Relaxed point defects in BiIr5Al6Zn6O24 (P-3m1)

Each is one defect in a periodic cell, named by the atoms that it adds and removes. Nearby atoms may have rearranged, and its site needn't be the most stable one. Unless it was free, the lattice is the bulk crystal's, which may come from another functional.

Al in place of one O atom (Al19Bi3Ir15O71Zn18, charge -3), loosely relaxed in r2SCAN:
126
Lattice="8.7911 5.0756 0 0 10.1511 0 0 0 15.205" pbc="T T T"
Bi 2.983 5.07 0.004
Bi 5.811 10.144 0.004
Zn 0 3.432 0.674
Zn 5.845 3.387 0.657
Zn 2.947 8.462 0.656
O 0.002 6.839 1.352
O 5.839 6.768 1.413
O 2.954 11.844 1.412
O 7.361 4.293 1.494
O 1.431 9.369 1.492
O 0.001 1.697 1.612
O 1.546 4.296 1.573
O 4.355 4.261 1.644
O 2.953 6.704 1.585
O 4.438 9.336 1.643
O 7.247 9.371 1.576
O 5.841 11.779 1.585
Al 1.492 5.968 2.54
Al 0.001 8.45 2.455
Al 7.301 11.043 2.542
Al 1.479 0.87 2.553
Al 2.955 3.394 2.588
Al 4.409 5.928 2.597
Al 7.314 5.945 2.556
Al 5.838 8.469 2.589
Al 4.385 11.004 2.596
O 0.002 5.353 3.431
O 0.002 10.089 3.355
O 1.672 2.468 3.534
O 7.12 7.543 3.537
O 1.339 7.575 3.507
O 7.454 12.651 3.507
O 2.933 5.09 3.562
O 5.876 5.259 3.594
O 4.52 7.527 3.592
O 5.858 10.166 3.561
O 2.916 10.334 3.591
O 4.273 12.603 3.59
Zn 0.003 3.553 4.252
Zn 2.915 8.469 4.38
Zn 5.877 13.543 4.385
Ir 0.001 6.81 4.912
Ir 2.954 1.71 5.008
Ir 5.836 6.788 5.012
Zn 0.015 9.897 5.342
Zn 2.87 5.032 5.587
Zn 5.918 10.109 5.587
Al 8.774 7.048 6.077
O 1.343 6.022 6.238
O 7.443 11.105 6.237
O 4.49 5.955 6.345
O 0.002 8.258 6.341
O 4.296 11.032 6.345
O 3.037 3.233 6.394
O 5.744 8.313 6.396
O 2.905 8.442 6.372
O 5.881 13.516 6.375
O 1.682 0.987 6.466
O 7.101 6.076 6.479
Ir 8.785 9.392 6.592
Ir 1.431 7.52 7.639
Ir 7.358 12.598 7.637
Ir 1.563 2.67 7.735
Ir 5.827 5.039 7.662
Ir 4.331 7.548 7.654
Ir 7.216 7.756 7.747
Ir 2.961 10.114 7.658
Ir 4.453 12.623 7.652
O 4.523 4.07 8.938
O 2.883 6.862 8.94
O 8.787 7.002 8.946
O 4.271 9.148 8.942
O 1.584 9.189 8.89
O 5.905 11.939 8.937
O 8.79 11.922 8.886
O 7.206 14.266 8.89
O 1.394 4.219 9.014
O 5.645 6.621 8.976
O 7.411 9.31 9.016
O 3.143 11.695 8.978
Zn -0.001 0.032 9.565
Zn 2.959 5.039 9.679
Zn 5.836 10.115 9.679
Ir 0.002 3.481 10.266
Ir 2.905 8.428 10.267
Ir 5.886 13.502 10.266
Zn 0 6.794 10.794
Zn 5.84 6.771 10.906
Zn 2.952 11.844 10.906
O 0.001 0.014 11.607
O 1.35 2.65 11.634
O 5.863 4.896 11.638
O 7.444 7.727 11.633
O 2.93 9.973 11.64
O 4.551 2.631 11.661
O 0.002 4.986 11.686
O 2.943 5.097 11.683
O 1.587 7.694 11.683
O 4.241 7.707 11.661
O 5.852 10.173 11.684
O 7.204 12.769 11.683
Al 0.001 1.72 12.565
Al 1.461 4.248 12.634
Al 4.405 4.238 12.637
Al 7.332 4.244 12.619
Al 1.46 9.32 12.62
Al 4.388 9.313 12.636
Al 7.332 9.324 12.634
Al 2.929 6.784 12.652
Al 5.863 11.859 12.653
O 7.38 5.908 13.55
O 1.413 0.832 13.553
O 2.93 3.461 13.608
O 4.358 5.905 13.597
O 5.863 8.536 13.606
O 0 8.59 13.63
O 4.436 10.979 13.597
O 1.548 5.896 13.655
O 7.245 10.972 13.656
O 0.001 3.401 13.762
O 5.847 3.395 13.784
O 2.945 8.47 13.786
Zn 2.918 1.702 14.512
Zn 0.001 6.807 14.495
Zn 5.877 6.777 14.513
Bi -0.001 0.106 15.184

Al in place of one O atom (Al19Bi3Ir15O71Zn18, charge +2, atomic moments summing to 0.7 μB), loosely relaxed in r2SCAN:
126
Lattice="8.7911 5.0756 0 0 10.1511 0 0 0 15.205" pbc="T T T"
Zn 0.065 3.324 0.479
Zn 3.004 8.387 0.646
Zn 5.963 13.508 0.646
O 4.424 4.261 1.531
O 0.118 6.635 1.511
O 6.033 6.73 1.514
O 1.454 9.264 1.536
O 3.013 6.602 1.562
O 4.544 9.292 1.615
O 7.401 9.261 1.624
O 5.947 11.721 1.615
O 3.039 11.78 1.567
O 7.509 14.393 1.566
O 0.252 1.703 2.077
O 1.577 4.003 2.064
Al 4.528 5.908 2.529
Al 0.078 8.351 2.529
Al 5.955 8.389 2.53
Al 7.434 10.949 2.529
Al 3.248 3.343 2.603
Al 1.659 10.74 2.608
Al 4.49 10.943 2.585
Al 7.446 5.805 2.675
Al 1.624 5.874 2.67
Al 0.624 3.025 3.3
O 3.138 5.1 3.605
O 5.974 5.205 3.628
O 1.41 7.448 3.626
O 4.644 7.51 3.566
O 0.082 9.954 3.61
O 6.005 10.068 3.611
O 7.54 12.523 3.566
O 0.065 5.047 3.673
O 7.38 7.572 3.676
O 3.046 10.259 3.662
O 4.36 12.537 3.659
Zn 3.025 8.376 4.373
Zn 5.981 13.494 4.373
Ir 2.659 1.85 4.785
Ir 0.038 6.712 4.993
Ir 5.926 6.762 4.996
Zn 7.674 9.104 5.001
Zn 2.945 5.122 5.575
Zn 5.599 10.303 5.597
Zn 8.76 15.19 5.577
O 4.092 11.173 6.226
O 1.476 1 6.26
O 2.802 3.299 6.26
O 4.538 6.032 6.303
O 5.878 8.402 6.272
O 7.385 11.012 6.273
O 8.768 13.354 6.303
O 5.851 3.386 6.365
O 1.346 5.983 6.39
O 7.215 5.995 6.389
O 2.924 8.467 6.364
O 8.675 8.527 6.52
Ir 4.317 2.581 7.531
Ir 2.854 10.197 7.532
Ir 1.404 2.574 7.599
Ir 5.834 5.081 7.606
Ir 1.451 7.636 7.607
Ir 4.384 7.64 7.593
Ir 7.298 12.686 7.593
Ir 7.26 7.616 7.677
Ir 8.757 10.205 7.678
O 2.882 1.72 8.746
O 7.177 4.148 8.847
O 5.788 6.741 8.834
O 2.928 6.938 8.848
O 4.204 9.288 8.822
O 8.779 11.92 8.833
O 5.78 12.02 8.823
O 1.328 4.198 8.879
O 4.487 4.152 8.866
O 8.75 6.904 8.879
O 1.578 9.266 8.867
O 7.382 9.273 8.906
Zn 2.935 5.107 9.635
Zn 5.783 10.198 9.63
Zn 8.766 15.208 9.635
Ir 5.838 3.389 10.221
Ir 2.915 8.477 10.219
Ir 8.77 8.473 10.2
Zn 2.951 11.831 10.809
Zn 5.819 6.748 10.856
Zn 8.788 11.892 10.855
O 1.347 2.608 11.515
O -0.001 4.959 11.531
O 7.429 7.675 11.533
O 5.835 4.908 11.639
O 2.94 5.094 11.622
O 1.599 7.72 11.637
O 4.229 7.677 11.622
O 2.947 9.994 11.608
O 5.85 10.158 11.614
O 4.539 12.754 11.608
O 7.188 12.802 11.621
O 8.78 15.212 11.62
Al 1.449 4.227 12.52
Al 8.787 6.785 12.521
Al 7.334 9.303 12.537
Al 4.394 4.209 12.633
Al 7.312 4.235 12.65
Al 2.918 6.779 12.65
Al 1.481 9.317 12.632
Al 4.393 9.292 12.619
Al 5.871 11.853 12.618
O 2.934 3.44 13.533
O 8.777 8.472 13.528
O 1.42 10.966 13.531
O 1.529 5.888 13.576
O 7.388 5.884 13.575
O 5.865 8.51 13.561
O 4.503 10.936 13.637
O 7.284 10.97 13.561
O 4.229 5.815 13.75
O 0.009 8.656 13.742
O 2.947 8.458 13.758
O 5.869 13.521 13.758
Zn 5.837 6.738 14.45
Zn 0.013 6.807 14.448
Zn 2.949 11.832 14.441
Bi 0.041 0.257 15.191
Bi 2.734 4.917 15.19
Bi 5.944 10.103 15.171

Al in place of one O atom (Al19Bi3Ir15O71Zn18, charge -2, atomic moments summing to 0.7 μB), loosely relaxed in r2SCAN:
126
Lattice="8.7911 5.0756 0 0 10.1511 0 0 0 15.205" pbc="T T T"
Bi 2.987 5.095 0.006
Bi 5.804 10.169 0.006
Zn 5.856 3.406 0.67
Zn 2.933 8.483 0.669
Zn 8.79 8.51 0.669
O 5.832 6.778 1.421
O 0 6.854 1.361
O 2.958 11.854 1.42
O 7.372 4.308 1.548
O 1.418 9.383 1.55
O 1.546 4.308 1.57
O 4.354 4.271 1.65
O 2.947 6.725 1.607
O 8.79 6.756 1.601
O 4.435 9.346 1.649
O 7.244 9.383 1.572
O 5.844 11.8 1.606
Al 1.483 0.885 2.542
Al 1.485 5.979 2.542
Al 7.306 5.961 2.543
Al 7.305 11.054 2.543
Al 8.79 13.538 2.488
Al 2.955 3.407 2.585
Al 4.399 5.939 2.605
Al 5.834 8.483 2.586
Al 4.39 11.015 2.604
O -0.001 5.349 3.439
O 1.661 2.476 3.521
O 1.328 7.578 3.536
O 7.128 7.552 3.523
O 7.463 12.653 3.535
O 8.789 15.21 3.458
O 4.267 2.463 3.623
O 2.929 5.098 3.569
O 5.876 5.269 3.586
O 4.523 7.538 3.625
O 5.859 10.173 3.569
O 2.912 10.344 3.585
Zn 0 3.561 4.239
Zn 5.878 3.403 4.374
Zn 2.911 8.48 4.375
Ir 0 6.782 4.932
Ir 2.924 1.707 4.99
Ir 5.866 6.782 4.991
Zn 0.003 9.769 5.353
Zn 2.902 5.032 5.597
Zn 5.885 10.108 5.597
Al 8.786 7.1 6.08
O 1.455 0.858 6.232
O 7.329 5.932 6.234
O 4.548 5.943 6.349
O 1.35 5.989 6.255
O 4.238 11.021 6.35
O 7.435 11.071 6.253
O 3.021 3.215 6.398
O 0 8.202 6.385
O 5.767 8.292 6.4
O 2.873 8.447 6.371
O 5.914 13.52 6.371
Ir 8.783 9.37 6.622
Ir 5.91 5.049 7.633
Ir 4.327 7.556 7.643
Ir 2.879 10.122 7.634
Ir 4.461 12.631 7.644
Ir 1.434 7.487 7.664
Ir 7.354 12.563 7.661
Ir 1.579 2.63 7.762
Ir 7.218 7.711 7.762
O 4.581 4.115 8.87
O 2.894 6.859 8.947
O 1.551 9.171 8.894
O 4.218 9.191 8.872
O 5.897 11.934 8.946
O 8.79 11.862 8.899
O 7.24 14.247 8.892
O 0.001 1.897 8.971
O 1.426 4.167 9.013
O 5.65 6.622 8.958
O 7.384 9.253 9.008
O 3.145 11.694 8.964
Zn 0.001 0.024 9.617
Zn 2.987 5.032 9.672
Zn 5.815 10.104 9.669
Ir 0.005 3.482 10.266
Ir 2.906 8.44 10.253
Ir 5.887 13.514 10.253
Zn 0 6.799 10.821
Zn 2.952 1.706 10.906
Zn 5.842 6.784 10.905
O 0.001 0.024 11.63
O 1.348 2.659 11.637
O 5.871 4.91 11.628
O 7.447 7.735 11.634
O 2.922 9.985 11.63
O 4.55 2.65 11.65
O 0.002 4.98 11.682
O 2.947 5.103 11.674
O 1.602 7.705 11.671
O 4.242 7.726 11.651
O 5.849 10.179 11.673
O 7.19 12.781 11.671
Al 0.001 1.734 12.592
Al 1.464 4.257 12.638
Al 4.41 4.251 12.634
Al 7.327 4.252 12.624
Al 2.935 6.796 12.647
Al 1.466 9.327 12.626
Al 4.385 9.327 12.633
Al 7.33 9.332 12.638
Al 5.858 11.871 12.646
O 1.412 0.842 13.574
O 2.933 3.481 13.617
O 1.552 5.903 13.649
O 4.36 5.919 13.586
O 7.38 5.918 13.572
O 0 8.578 13.612
O 5.86 8.556 13.615
O 4.433 10.994 13.585
O 7.241 10.979 13.651
O 0 3.405 13.77
O 5.852 3.41 13.793
O 2.94 8.486 13.794
Zn 2.925 1.72 14.52
Zn 0.001 6.804 14.499
Zn 5.869 6.796 14.52
Bi 0 0.075 15.181

Al in place of one Zn atom (Al19Bi3Ir15O72Zn17, charge +1), loosely relaxed in r2SCAN:
126
Lattice="8.7911 5.0756 0 0 10.1511 0 0 0 15.205" pbc="T T T"
Bi 8.79 5.074 0.003
Zn -0.001 3.371 0.723
Zn 5.87 3.388 0.723
Zn 2.92 8.464 0.723
O 0 6.765 1.461
O 5.859 6.767 1.462
O 2.931 11.842 1.461
O 1.525 4.265 1.622
O 4.334 4.262 1.623
O 2.931 6.696 1.622
O 4.456 9.338 1.622
O 7.266 9.34 1.623
O 5.859 11.772 1.622
O 0 1.595 1.661
O 1.382 9.352 1.661
O 7.408 14.427 1.661
Al 2.931 3.381 2.586
Al 1.462 5.921 2.585
Al 4.398 5.923 2.585
Al 7.301 5.934 2.587
Al -0.001 8.427 2.585
Al 5.859 8.455 2.585
Al 1.495 11.013 2.58
Al 4.393 10.998 2.586
Al 7.328 10.996 2.586
O 4.244 2.45 3.624
O 1.607 2.457 3.599
O 2.93 5.075 3.585
O -0.001 5.249 3.624
O 5.858 5.237 3.601
O 1.324 7.529 3.601
O 4.547 7.525 3.624
O 7.183 7.532 3.601
O 5.86 10.15 3.586
O 2.931 10.313 3.6
O 7.465 12.604 3.599
O 8.787 5.075 3.753
Zn 0 3.39 4.344
Zn 5.854 3.379 4.344
Zn 2.937 8.454 4.344
Ir 2.917 1.683 4.98
Ir -0.001 6.783 4.98
Ir 5.875 6.757 4.981
Zn 2.929 5.075 5.571
Al 0 10.15 5.578
Zn 5.86 10.149 5.571
O 7.334 5.915 6.248
O 0.001 8.468 6.249
O 1.458 10.991 6.248
O 2.914 3.237 6.334
O 1.344 6.008 6.333
O 4.53 5.98 6.334
O 5.877 8.311 6.334
O 4.26 11.056 6.333
O 7.445 11.082 6.334
O 5.868 3.387 6.377
O 8.79 8.447 6.377
O 2.922 8.463 6.376
Ir 1.457 2.517 7.597
Ir 4.395 2.537 7.59
Ir 0.001 5.068 7.591
Ir 5.883 5.077 7.597
Ir 1.455 7.629 7.599
Ir 4.392 7.614 7.591
Ir 7.335 7.591 7.598
Ir 2.911 10.152 7.597
Ir 7.338 12.706 7.597
O 1.357 4.131 8.842
O 4.536 4.181 8.842
O 0 6.767 8.805
O 5.862 6.765 8.806
O 2.902 6.907 8.842
O 7.435 9.206 8.842
O 4.258 9.258 8.842
O 2.929 11.84 8.807
O 5.89 11.984 8.841
O 0 1.811 8.876
O 7.221 4.168 8.876
O 1.572 9.243 8.875
Zn 2.931 5.073 9.632
Zn 5.861 10.15 9.632
Zn 0.001 10.149 9.666
Ir 0 3.376 10.212
Ir 2.924 8.459 10.211
Ir 5.866 13.535 10.212
Zn 0.001 6.765 10.865
Zn 5.862 6.764 10.866
Zn 2.931 11.84 10.866
O 1.319 2.62 11.601
O 0.001 4.904 11.598
O 5.863 4.904 11.601
O 2.932 5.073 11.613
O 1.612 7.697 11.6
O 4.25 7.696 11.598
O 7.474 7.695 11.6
O 2.931 9.979 11.6
O 0.001 10.149 11.639
O 5.862 10.149 11.613
O 4.543 12.771 11.598
O 7.181 12.773 11.601
Al 0.001 1.7 12.63
Al 1.46 4.224 12.619
Al 4.403 4.224 12.619
Al 2.931 6.773 12.619
Al 1.474 9.298 12.631
Al 4.39 9.3 12.62
Al 7.333 9.299 12.619
Al 5.862 11.848 12.619
Al 7.319 14.374 12.63
O 2.933 3.458 13.585
O 1.531 5.88 13.584
O 4.33 5.883 13.585
O 7.389 5.884 13.599
O 0.001 8.529 13.6
O 5.86 8.533 13.585
O 1.403 10.959 13.6
O 4.463 10.959 13.585
O 7.262 10.956 13.585
O 0.001 3.377 13.755
O 2.927 8.46 13.756
O 5.866 13.536 13.756
Zn 0.001 6.756 14.492
Zn 5.854 6.77 14.492
Zn 2.939 11.845 14.491
Bi 2.93 5.074 15.202
Bi 5.861 10.149 15.202

Ir in place of one O atom (Al18Bi3Ir16O71Zn18, charge +1), loosely relaxed in r2SCAN:
126
Lattice="8.7911 5.0756 0 0 10.1511 0 0 0 15.205" pbc="T T T"
Bi 0.072 0.136 0.002
Bi 2.849 4.944 0.003
Zn 8.67 8.53 0.513
Zn 3.002 8.386 0.614
Zn 5.96 13.51 0.615
O 0.013 6.749 1.446
O 5.884 6.765 1.446
O 3.148 11.707 1.39
O 2.952 6.63 1.532
O 1.443 9.208 1.549
O 7.455 14.431 1.532
O 4.467 4.296 1.552
O 4.483 9.278 1.625
O 7.24 9.355 1.569
O 5.925 11.781 1.625
O 1.362 4.232 1.654
O 8.74 6.856 1.653
Al 4.467 5.971 2.515
Al 8.785 13.451 2.515
Al 1.487 5.9 2.586
Al 7.358 5.914 2.587
Al 5.884 8.437 2.561
Al 4.485 10.944 2.597
Al 7.357 10.99 2.56
Al 3.382 3.416 2.661
Al 1.67 10.593 2.651
Ir 1.251 2.662 3.153
O 3.053 5.105 3.537
O 0.038 10.033 3.534
O 5.907 5.225 3.584
O 1.358 7.5 3.584
O 4.555 7.51 3.579
O 7.137 7.512 3.622
O 5.923 10.116 3.578
O 8.784 10.368 3.62
O 7.495 12.604 3.578
O 3.079 10.219 3.683
O 4.41 12.526 3.682
Zn 2.974 8.339 4.415
Zn 5.986 13.557 4.416
Zn 8.436 8.668 4.638
Ir 2.799 1.767 4.894
Ir 5.839 6.744 4.991
Ir 0.009 6.799 4.991
Zn 8.77 5.094 5.55
Zn 2.904 5.085 5.554
Zn 5.829 10.17 5.578
O 1.555 0.957 6.301
O 2.879 3.25 6.3
O 5.84 8.318 6.329
O 4.269 11.071 6.305
O 7.438 11.087 6.329
O 5.854 3.385 6.399
O 1.337 6.011 6.357
O 4.482 5.979 6.352
O 7.185 5.989 6.358
O 2.926 8.464 6.399
O 8.786 13.432 6.351
O 8.706 8.51 6.529
Ir 4.361 2.538 7.585
Ir 1.436 2.555 7.62
Ir 5.832 5.071 7.618
Ir 1.455 7.641 7.619
Ir 4.378 7.607 7.616
Ir 2.913 10.181 7.584
Ir 7.323 12.708 7.615
Ir 7.27 7.611 7.653
Ir 8.766 10.202 7.653
O 2.907 1.705 8.802
O 4.49 4.146 8.886
O 1.321 4.176 8.893
O 7.194 4.176 8.881
O 5.806 6.737 8.851
O 2.911 6.909 8.881
O 8.766 6.92 8.893
O 1.586 9.265 8.886
O 4.242 9.252 8.862
O 7.413 9.256 8.893
O 8.79 11.907 8.851
O 5.83 12.003 8.862
Zn 2.918 5.087 9.639
Zn 8.775 5.08 9.639
Zn 5.827 10.171 9.629
Ir 5.853 3.392 10.234
Ir 2.92 8.461 10.234
Ir 8.765 8.475 10.235
Zn 2.928 1.694 10.868
Zn 0.001 6.791 10.868
Zn 5.841 6.755 10.868
O 1.312 2.626 11.582
O 5.851 4.912 11.644
O 2.931 5.091 11.634
O 8.778 5.067 11.634
O 1.602 7.703 11.644
O 4.243 7.681 11.629
O 7.45 7.688 11.614
O 2.934 9.985 11.6
O 8.789 10.006 11.614
O 5.875 10.143 11.613
O 4.541 12.769 11.6
O 7.191 12.787 11.629
Al 1.464 4.232 12.585
Al 4.391 4.214 12.626
Al 8.788 6.768 12.584
Al 1.476 9.316 12.626
Al 4.401 9.299 12.605
Al 7.324 9.307 12.62
Al 5.869 11.841 12.606
Al 7.317 4.23 12.655
Al 2.925 6.775 12.655
O 1.43 0.831 13.541
O 2.925 3.421 13.541
O 4.464 10.958 13.532
O 1.535 5.879 13.627
O 7.397 5.882 13.626
O 5.865 8.533 13.612
O 7.264 10.957 13.613
O 4.276 5.845 13.694
O 8.789 8.46 13.713
O 0.006 8.601 13.693
O 2.944 8.465 13.752
O 5.863 13.52 13.753
Zn 5.84 6.761 14.52
Zn 2.977 11.815 14.494
Zn 8.786 11.865 14.521
Bi 5.798 10.187 15.201

Ir in place of one O atom (Al18Bi3Ir16O71Zn18, charge -1), loosely relaxed in r2SCAN:
126
Lattice="8.7911 5.0756 0 0 10.1511 0 0 0 15.205" pbc="T T T"
Zn 8.783 8.463 0.619
Zn 5.851 3.395 0.672
Zn 2.915 8.46 0.672
O 5.804 6.745 1.391
O 2.969 11.82 1.397
O 8.782 11.902 1.391
O 1.486 4.249 1.642
O 4.315 4.265 1.591
O 7.383 4.284 1.584
O 2.911 6.69 1.585
O 8.784 6.739 1.642
O 4.455 9.339 1.585
O 7.285 9.328 1.631
O 1.394 9.356 1.59
O 5.86 11.774 1.585
Al 2.964 3.374 2.573
Al 4.375 5.919 2.569
Al 7.282 5.898 2.567
Al 1.463 5.97 2.568
Al 5.802 8.447 2.562
Al 1.491 10.971 2.573
Al 4.398 10.995 2.566
Al 7.307 11.053 2.562
Al 8.782 13.553 2.569
O 1.719 2.39 3.519
O 7.053 7.473 3.502
O 8.775 10.457 3.503
O 2.912 5.074 3.572
O 8.783 5.091 3.571
O 5.824 5.224 3.571
O 4.494 7.519 3.572
O 1.318 7.57 3.571
Zn 8.767 8.472 3.64
O 5.861 10.15 3.563
O 2.951 10.295 3.572
O 4.28 12.598 3.572
O 7.456 12.651 3.571
Zn 5.853 3.392 4.366
Zn 2.919 8.461 4.366
Ir 5.8 6.74 4.979
Ir 2.993 11.806 4.985
Ir 8.784 11.911 4.98
Zn 2.854 5.036 5.594
Zn 8.787 5.161 5.593
Zn 5.927 10.112 5.581
Ir 0.062 3.356 6.025
O 7.12 5.946 6.345
O 4.464 5.954 6.347
O 1.341 6.09 6.346
O 5.768 8.28 6.348
O 0.006 8.384 6.347
O 4.337 11.031 6.346
O 7.433 11.169 6.348
O 3.041 3.193 6.353
O 2.933 8.455 6.372
O 1.686 10.994 6.353
O 5.866 13.535 6.372
Ir 1.572 2.473 7.641
Ir 5.811 5.052 7.643
Ir 4.352 7.566 7.643
Ir 7.255 7.581 7.612
Ir 1.461 7.669 7.643
Ir 3.004 10.117 7.645
Ir 8.781 10.236 7.615
Ir 4.462 12.642 7.645
Ir 7.344 12.752 7.643
O 0.004 1.832 8.831
O 1.345 4.155 8.828
O 7.448 9.235 8.846
O 4.502 4.108 8.931
O 7.189 4.204 8.931
O 2.885 6.9 8.93
O 4.311 9.178 8.935
O 1.625 9.275 8.932
O 5.928 11.981 8.935
O 5.694 6.666 8.951
O 0.005 6.967 8.954
O 3.142 11.721 8.969
Zn 0.012 0.025 9.636
Zn 2.914 5.052 9.635
Zn 5.885 10.138 9.639
Ir 0.004 3.382 10.189
Ir 2.935 8.45 10.274
Ir 5.871 13.535 10.274
Zn 5.837 6.75 10.909
Zn 0.003 6.798 10.91
Zn 2.966 11.822 10.917
O 0.004 0.002 11.642
O 1.328 2.617 11.597
O 0.003 4.905 11.597
O 2.93 5.071 11.641
O 7.475 7.696 11.597
O 5.867 10.147 11.644
O 5.85 4.904 11.669
O 1.609 7.708 11.669
O 4.246 7.682 11.673
O 2.946 9.972 11.667
O 4.558 12.765 11.667
O 7.19 12.784 11.673
Al 0.004 1.698 12.599
Al 1.462 4.223 12.599
Al 7.321 4.239 12.65
Al 2.92 6.767 12.65
Al 4.402 9.292 12.649
Al 7.337 9.299 12.604
Al 5.875 11.843 12.649
Al 4.395 4.217 12.651
Al 1.475 9.312 12.651
O 1.412 0.825 13.593
O 2.922 3.44 13.593
O 1.509 5.882 13.591
O 4.303 5.865 13.639
O 7.382 5.903 13.591
O 5.875 8.518 13.597
O 0.002 8.568 13.639
O 4.483 10.947 13.626
O 7.282 10.955 13.597
O 0.004 3.382 13.746
O 5.861 3.383 13.802
O 2.931 8.458 13.802
Zn 5.836 6.755 14.532
Zn 2.954 11.83 14.534
Zn 8.79 11.87 14.532
Bi 2.878 5.047 15.202
Bi 8.789 5.135 15.202
Bi 5.896 10.13 15.2

Ir in place of one O atom (Al18Bi3Ir16O71Zn18, charge -3), loosely relaxed in r2SCAN:
126
Lattice="8.7911 5.0756 0 0 10.1511 0 0 0 15.205" pbc="T T T"
Bi 2.549 4.853 0.004
Zn 5.834 3.377 0.715
Zn 2.914 8.441 0.715
Zn 8.772 8.465 0.653
O 5.786 6.723 1.41
O 2.941 11.813 1.446
O 8.77 11.869 1.449
O 7.402 4.315 1.533
O 2.859 6.621 1.548
O 4.507 9.329 1.538
O 1.358 9.389 1.545
O 5.88 11.71 1.549
O 4.232 4.243 1.552
O 8.773 6.755 1.936
O 1.436 4.215 1.962
O 7.3 9.302 1.95
Al 4.35 5.897 2.502
Al 4.389 10.982 2.502
Al 8.773 13.54 2.502
Al 7.26 5.848 2.627
Al 5.76 8.447 2.637
Al 2.958 3.374 2.672
Al 1.466 5.956 2.668
Al 1.477 10.931 2.656
Al 7.271 11.046 2.662
Zn 8.708 8.414 3.358
O 2.966 5.099 3.648
O 5.779 5.18 3.566
O 6.971 7.41 3.585
O 4.442 7.493 3.567
O 1.321 7.592 3.572
O 5.775 10.181 3.633
O 2.963 10.254 3.573
O 4.302 12.58 3.572
O 7.431 12.673 3.575
O 8.772 15.146 3.625
O 1.741 2.34 3.671
O 8.756 10.493 3.674
Zn 5.837 3.38 4.409
Zn 2.911 8.446 4.408
Ir 5.733 6.695 4.987
Ir 3.06 11.751 5.007
Ir 8.777 12.005 5.008
Zn 0.005 0.123 5.597
Zn 2.797 5 5.643
Zn 5.971 10.097 5.604
Ir 0.174 3.483 5.8
O 7.109 5.95 6.32
O 5.777 8.259 6.322
O 1.718 10.969 6.347
O 7.43 11.231 6.349
O 3.079 3.153 6.351
O 5.869 3.393 6.394
O 4.421 5.937 6.405
O 1.338 6.168 6.351
O 0.007 8.458 6.414
O 2.941 8.464 6.392
O 4.396 11.005 6.41
Ir 7.341 7.622 7.492
Ir 1.545 2.473 7.552
Ir 5.826 5.074 7.647
Ir 4.377 7.586 7.646
Ir 8.777 10.251 7.551
Ir 1.467 7.701 7.665
Ir 3.017 10.128 7.667
Ir 4.471 12.646 7.662
Ir 7.349 12.776 7.669
O 1.366 4.172 8.737
O 0.015 1.811 8.767
O 7.44 9.257 8.768
O 4.516 4.132 8.942
O 5.77 6.716 8.889
O 2.908 6.918 8.941
O 0.011 6.978 8.94
O 3.12 11.747 8.938
O 7.196 4.225 8.959
O 4.326 9.195 8.958
O 1.639 9.295 8.97
O 5.938 11.996 8.967
Zn 0.02 0.041 9.638
Zn 2.904 5.059 9.619
Zn 5.908 10.146 9.637
Ir 0.012 3.388 10.07
Ir 5.873 3.4 10.306
Ir 2.953 8.459 10.306
Zn 5.785 6.721 10.849
Zn 0.006 6.877 10.888
Zn 3.031 11.79 10.886
O 1.39 2.582 11.397
O 0.006 4.983 11.398
O 7.423 7.664 11.395
O 2.929 5.071 11.614
O 0.009 10.155 11.628
O 5.874 10.15 11.625
O 5.818 4.913 11.699
O 1.61 7.742 11.693
O 4.235 7.653 11.699
O 2.985 9.97 11.7
O 4.582 12.746 11.691
O 7.199 12.823 11.701
Al 0.009 1.737 12.446
Al 1.434 4.206 12.44
Al 7.373 9.283 12.446
Al 4.383 4.214 12.703
Al 7.321 4.257 12.702
Al 2.914 6.759 12.702
Al 1.482 9.325 12.704
Al 4.421 9.283 12.7
Al 5.888 11.842 12.701
O 0.01 3.384 13.278
O 1.445 0.852 13.533
O 2.914 3.398 13.527
O 1.473 5.896 13.526
O 7.357 5.932 13.53
O 5.889 8.476 13.53
O 7.322 10.971 13.531
O 4.198 5.805 13.744
O 0.005 8.673 13.741
O 4.586 10.89 13.731
O 5.861 3.386 13.819
O 2.935 8.455 13.819
Zn 5.781 6.718 14.518
Zn 0.002 6.841 14.526
Zn 3.008 11.796 14.53
Bi 0.002 0.402 15.2
Bi 6.216 9.946 15.201
